Relaxed structures: I4/m Ba2CaWO6(112) on Pm-3m BaSnO3(110)

1 cell of Ba2CaWO6(112) on 2 of BaSnO3(110), with [11-1] along [1-10]; the film is strained by −1.6% and −1.6% in the plane and +1.3% along its normal. The learned potential PET-MAD placed the film on the substrate, for up to three pairs of terminations. DFT then relaxed up to 6 Å on each side of the interface, with the rest of the substrate held and the rest of the film rigid, and the same atoms of each slab alone.

The interface (28 Ba, 7 Ca, 84 O, 14 Sn and 7 W atoms), relaxed in r2SCAN+rVV10:
140
Lattice="0 5.8312 0 -8.2465 0 0 0 0 56" pbc="T T F"
O -6.184 4.471 7.615
O -2.061 4.471 7.615
Ba -8.245 5.684 8.624
Ba -4.122 5.684 8.624
O -8.245 2.621 8.768
O -4.122 2.621 8.768
Sn -6.183 2.974 8.865
Sn -2.06 2.974 8.865
O -6.185 1.304 10.063
O -2.061 1.304 10.063
O -6.188 4.23 10.436
O -2.065 4.23 10.436
O -4.124 0.017 11.695
O -0.001 0.017 11.695
Ba -4.126 2.889 11.745
Ba -0.003 2.889 11.745
Sn -6.185 5.826 11.699
Sn -2.062 5.826 11.699
O -6.185 1.458 13.168
O -2.062 1.458 13.168
O -6.185 4.373 13.168
O -2.062 4.373 13.168
Ba -4.123 0 14.625
Ba 0 0 14.625
Sn -6.185 2.916 14.625
O -4.123 2.916 14.625
Sn -2.062 2.916 14.625
O 0 2.916 14.625
O -6.185 1.458 16.083
O -2.062 1.458 16.083
O -6.185 4.373 16.083
O -2.062 4.373 16.083
Sn -6.185 0 17.541
O -4.123 0 17.541
Sn -2.062 0 17.541
O 0 0 17.541
Ba -4.123 2.916 17.541
Ba 0 2.916 17.541
O -6.185 1.458 18.999
O -2.062 1.458 18.999
O -6.185 4.373 18.999
O -2.062 4.373 18.999
Ba -4.123 0 20.457
Ba 0 0 20.457
Sn -6.185 2.916 20.457
O -4.123 2.916 20.457
Sn -2.062 2.916 20.457
O 0 2.916 20.457
O -6.185 1.458 21.914
O -2.062 1.458 21.914
O -6.185 4.373 21.914
O -2.062 4.373 21.914
Sn -6.187 0 23.36
O -4.122 0.002 23.382
Sn -2.06 0.001 23.381
Ba -4.12 2.916 23.368
Ba -0.004 2.916 23.367
O -0.001 5.83 23.362
O -2.044 1.446 24.846
O -6.2 1.461 24.806
O -6.196 4.365 24.799
O -2.05 4.39 24.851
Ba -8.195 0 26.297
Ba -4.175 0 26.302
Sn -6.181 2.917 26.267
O -4.079 2.908 26.276
Sn -2.066 2.916 26.284
O -0.048 2.923 26.34
O -6.166 1.527 27.694
O -6.153 4.318 27.682
O -2.091 1.417 27.817
O -2.108 4.404 27.828
O -0.179 5.812 29.13
Ca -6.187 0 29.24
Ba -8.175 2.917 29.176
Ba -4.191 2.917 29.182
O -3.938 0.017 29.278
W -2.05 0.003 29.255
O -1.985 1.35 30.56
O -2.017 4.502 30.58
O -6.289 1.534 30.923
O -6.243 4.26 30.887
O -4.281 2.874 32.131
Ba -4.147 0 32.245
W -6.187 2.915 32.238
Ca -2.062 2.914 32.226
Ba -8.221 5.83 32.266
O -8.093 2.951 32.37
O -6.138 1.583 33.626
O -6.084 4.286 33.581
O -2.097 1.327 33.857
O -2.158 4.452 33.903
O -0.155 5.785 35.135
Ba -4.115 2.912 35.248
Ba -0.002 2.909 35.24
Ca -6.181 5.827 35.242
W -2.058 5.826 35.242
O -3.958 0.042 35.346
O -1.96 1.369 36.582
O -2.015 4.498 36.627
O -6.282 1.536 36.904
O -6.22 4.242 36.859
O -4.278 2.868 38.136
W -6.181 2.91 38.244
Ca -2.057 2.91 38.243
Ba -8.239 5.826 38.25
Ba -4.125 5.823 38.241
O -8.082 2.956 38.347
O -6.138 1.581 39.629
O -6.084 4.284 39.584
O -2.097 1.325 39.861
O -2.158 4.45 39.906
O -0.155 5.783 41.138
Ba -0.002 2.907 41.243
Ca -6.181 5.825 41.245
W -2.058 5.824 41.245
O -3.958 0.04 41.349
Ba -4.115 2.91 41.251
O -1.96 1.367 42.585
O -2.015 4.496 42.63
O -6.282 1.534 42.907
O -6.22 4.24 42.862
Ba -4.25 5.82 44.148
O -4.283 2.864 44.156
Ba -8.146 5.819 44.162
O -8.09 2.92 44.341
W -6.188 2.905 44.297
Ca -2.063 2.951 44.269
O -2.104 1.041 45.495
O -6.119 4.341 45.516
O -6.145 1.571 45.678
O -2.091 4.117 46.326
W -2.073 0.084 47.014
O -0.204 5.677 47.171
Ba -8.184 2.826 47.299
Ba -4.198 2.829 47.346
O -3.919 5.679 47.276
Ca -6.187 5.558 47.449
O -2.035 1.35 48.305
O -6.201 3.603 48.382

The strained slab of I4/m Ba2CaWO6(112) alone (14 Ba, 7 Ca, 42 O and 7 W atoms), relaxed in r2SCAN+rVV10:
70
Lattice="0 5.8312 0 -8.2465 0 0 0 0 33.6" pbc="T T F"
O -6.159 2.225 6.688
O -2.094 4.5 6.739
Ca -6.175 0.271 7.577
Ba -8.167 3.008 7.7
O -0.192 0.148 7.785
Ba -4.177 3.007 7.759
O -3.919 0.155 7.914
W -2.043 5.752 8.039
O -2.022 1.728 8.715
O -6.221 4.25 9.366
O -6.251 1.477 9.535
O -2.006 4.792 9.556
W -6.176 2.917 10.745
O -4.271 2.905 10.697
Ca -2.052 2.874 10.775
Ba -8.108 0.002 10.896
Ba -4.222 0.006 10.874
O -8.081 2.964 10.892
O -6.083 4.289 12.137
O -6.138 1.586 12.181
O -2.096 1.33 12.413
O -2.158 4.455 12.459
O -0.155 5.788 13.691
Ba -4.115 2.915 13.804
Ba -0.001 2.912 13.796
Ca -6.18 5.83 13.798
W -2.057 5.829 13.798
O -3.958 0.045 13.902
O -1.96 1.372 15.138
O -2.014 4.501 15.183
O -6.22 4.245 15.415
O -6.281 1.539 15.46
O -4.278 2.871 16.692
W -6.181 2.913 16.8
Ca -2.057 2.913 16.799
Ba -8.238 5.829 16.806
Ba -4.124 5.826 16.797
O -8.081 2.959 16.903
O -6.083 4.287 18.14
O -6.138 1.584 18.185
O -2.096 1.328 18.416
O -2.158 4.453 18.462
O -0.155 5.786 19.694
Ba -4.115 2.913 19.807
Ba -0.001 2.91 19.799
Ca -6.18 5.828 19.801
W -2.057 5.827 19.801
O -3.958 0.043 19.905
O -1.96 1.37 21.141
O -2.014 4.499 21.186
O -6.22 4.243 21.418
O -6.281 1.537 21.463
O -4.283 2.867 22.712
Ba -8.145 5.822 22.718
Ba -4.25 5.823 22.703
Ca -2.063 2.954 22.825
O -8.089 2.923 22.897
W -6.188 2.908 22.853
O -2.104 1.044 24.051
O -6.119 4.344 24.072
O -6.145 1.574 24.234
O -2.09 4.12 24.882
W -2.072 0.087 25.57
O -0.204 5.68 25.727
O -3.919 5.682 25.832
Ba -8.183 2.829 25.855
Ba -4.198 2.832 25.902
Ca -6.186 5.561 26.005
O -2.035 1.353 26.86
O -6.201 3.607 26.938
